Relaxed structures: Na3PoF

One point defect at a time was put into Na3PoF: F vacancy; Na vacancy. The perfect cell has 40 atoms. In each cell the atoms and the lattice relaxed.

Na3PoF (Pm-3m), relaxed in r2SCAN (our DFT code):
{"group": "Pm-3m", "cell": {"a": 4.749}, "sites": [["F", "1b", 0.5, 0.5, 0.5], ["Na", "3c", 0, 0.5, 0.5], ["Po", "1a", 0, 0, 0]]}

Na3PoF (Pm-3m), relaxed in PBEsol (our DFT code):
{"group": "Pm-3m", "cell": {"a": 4.749}, "sites": [["F", "1b", 0.5, 0.5, 0.5], ["Na", "3c", 0, 0.5, 0.5], ["Po", "1a", 0, 0, 0]]}

Na3PoF (Pm-3m), relaxed in r2SCAN+D4 (our DFT code):
{"group": "Pm-3m", "cell": {"a": 4.736}, "sites": [["F", "1b", 0.5, 0.5, 0.5], ["Na", "3c", 0, 0.5, 0.5], ["Po", "1a", 0, 0, 0]]}

Na3PoF (Pm-3m), relaxed in LDA (CP2K):
{"group": "Pm-3m", "cell": {"a": 4.675}, "sites": [["F", "1b", 0.5, 0.5, 0.5], ["Na", "3c", 0, 0.5, 0.5], ["Po", "1a", 0, 0, 0]]}

A neutral F vacancy in Na3PoF (Pm-3m), 40-atom cell, spin-polarized, relaxed in r2SCAN (our DFT code):
{"group": "Pm-3m", "cell": {"a": 9.554}, "sites": [["F", "1b", 0.5, 0.5, 0.5], ["F", "3c", 0, 0.5, 0.5], ["F", "3d", 0, 0, 0.5], ["Na", "6e", 0, 0, 0.2605], ["Na", "6f", 0.2511, 0.5, 0.5], ["Na", "12h", 0, 0.2518, 0.5], ["Po", "8g", 0.25, 0.25, 0.25]]}

A neutral F vacancy in Na3PoF (Pm-3m), 40-atom cell, spin-polarized, relaxed in PBEsol (our DFT code):
{"group": "Pm-3m", "cell": {"a": 9.552}, "sites": [["F", "1b", 0.5, 0.5, 0.5], ["F", "3c", 0, 0.5, 0.5], ["F", "3d", 0, 0, 0.5], ["Na", "6e", 0, 0, 0.2601], ["Na", "6f", 0.2509, 0.5, 0.5], ["Na", "12h", 0, 0.2516, 0.5], ["Po", "8g", 0.2496, 0.2496, 0.2496]]}

A neutral F vacancy in Na3PoF (Pm-3m), 40-atom cell, spin-polarized, relaxed in r2SCAN+D4 (our DFT code):
{"group": "Pm-3m", "cell": {"a": 9.525}, "sites": [["F", "1b", 0.5, 0.5, 0.5], ["F", "3c", 0, 0.5, 0.5], ["F", "3d", 0, 0, 0.5], ["Na", "6e", 0, 0, 0.26], ["Na", "6f", 0.2511, 0.5, 0.5], ["Na", "12h", 0, 0.2518, 0.5], ["Po", "8g", 0.25, 0.25, 0.25]]}

A neutral F vacancy in Na3PoF (Pm-3m), 40-atom cell, spin-polarized, relaxed in LDA (CP2K) (doubtful):
{"group": "Pm-3m", "cell": {"a": 9.414}, "sites": [["F", "1b", 0.5, 0.5, 0.5], ["F", "3c", 0, 0.5, 0.5], ["F", "3d", 0, 0, 0.5], ["Na", "6e", 0, 0, 0.2632], ["Na", "6f", 0.2512, 0.5, 0.5], ["Na", "12h", 0, 0.2522, 0.5], ["Po", "8g", 0.2492, 0.2492, 0.2492]]}

A neutral Na vacancy in Na3PoF (Pm-3m), 40-atom cell, relaxed in r2SCAN (our DFT code):
{"group": "P4/mmm", "cell": {"a": 9.464, "c": 9.521}, "sites": [["F", "2g", 0, 0, 0.2682], ["F", "2h", 0.5, 0.5, 0.2523], ["F", "4i", 0, 0.5, 0.2482], ["Na", "1b", 0, 0, 0.5], ["Na", "1c", 0.5, 0.5, 0], ["Na", "1d", 0.5, 0.5, 0.5], ["Na", "2e", 0, 0.5, 0.5], ["Na", "2f", 0, 0.5, 0], ["Na", "8s", 0, 0.2413, 0.2404], ["Na", "8t", 0.2494, 0.5, 0.2514], ["Po", "4j", 0.2535, 0.2535, 0], ["Po", "4k", 0.2503, 0.2503, 0.5]]}

A neutral Na vacancy in Na3PoF (Pm-3m), 40-atom cell, relaxed in PBEsol (our DFT code):
{"group": "P4/mmm", "cell": {"a": 9.461, "c": 9.52}, "sites": [["F", "2g", 0, 0, 0.2678], ["F", "2h", 0.5, 0.5, 0.2523], ["F", "4i", 0, 0.5, 0.2482], ["Na", "1b", 0, 0, 0.5], ["Na", "1c", 0.5, 0.5, 0], ["Na", "1d", 0.5, 0.5, 0.5], ["Na", "2e", 0, 0.5, 0.5], ["Na", "2f", 0, 0.5, 0], ["Na", "8s", 0, 0.2414, 0.2403], ["Na", "8t", 0.2495, 0.5, 0.2513], ["Po", "4j", 0.2537, 0.2537, 0], ["Po", "4k", 0.2502, 0.2502, 0.5]]}

A neutral Na vacancy in Na3PoF (Pm-3m), 40-atom cell, relaxed in r2SCAN+D4 (our DFT code):
{"group": "P4/mmm", "cell": {"a": 9.44, "c": 9.491}, "sites": [["F", "2g", 0, 0, 0.268], ["F", "2h", 0.5, 0.5, 0.2522], ["F", "4i", 0, 0.5, 0.2482], ["Na", "1b", 0, 0, 0.5], ["Na", "1c", 0.5, 0.5, 0], ["Na", "1d", 0.5, 0.5, 0.5], ["Na", "2e", 0, 0.5, 0.5], ["Na", "2f", 0, 0.5, 0], ["Na", "8s", 0, 0.2414, 0.2404], ["Na", "8t", 0.2492, 0.5, 0.2514], ["Po", "4j", 0.2533, 0.2533, 0], ["Po", "4k", 0.2503, 0.2503, 0.5]]}

A neutral Na vacancy in Na3PoF (Pm-3m), 40-atom cell, relaxed in LDA (CP2K):
{"group": "P4/mmm", "cell": {"a": 9.301, "c": 9.393}, "sites": [["F", "2g", 0, 0, 0.2695], ["F", "2h", 0.5, 0.5, 0.2516], ["F", "4i", 0, 0.5, 0.2475], ["Na", "1b", 0, 0, 0.5], ["Na", "1c", 0.5, 0.5, 0], ["Na", "1d", 0.5, 0.5, 0.5], ["Na", "2e", 0, 0.5, 0.5], ["Na", "2f", 0, 0.5, 0], ["Na", "8s", 0, 0.2409, 0.2406], ["Na", "8t", 0.2498, 0.5, 0.2502], ["Po", "4j", 0.2527, 0.2527, 0], ["Po", "4k", 0.2503, 0.2503, 0.5]]}
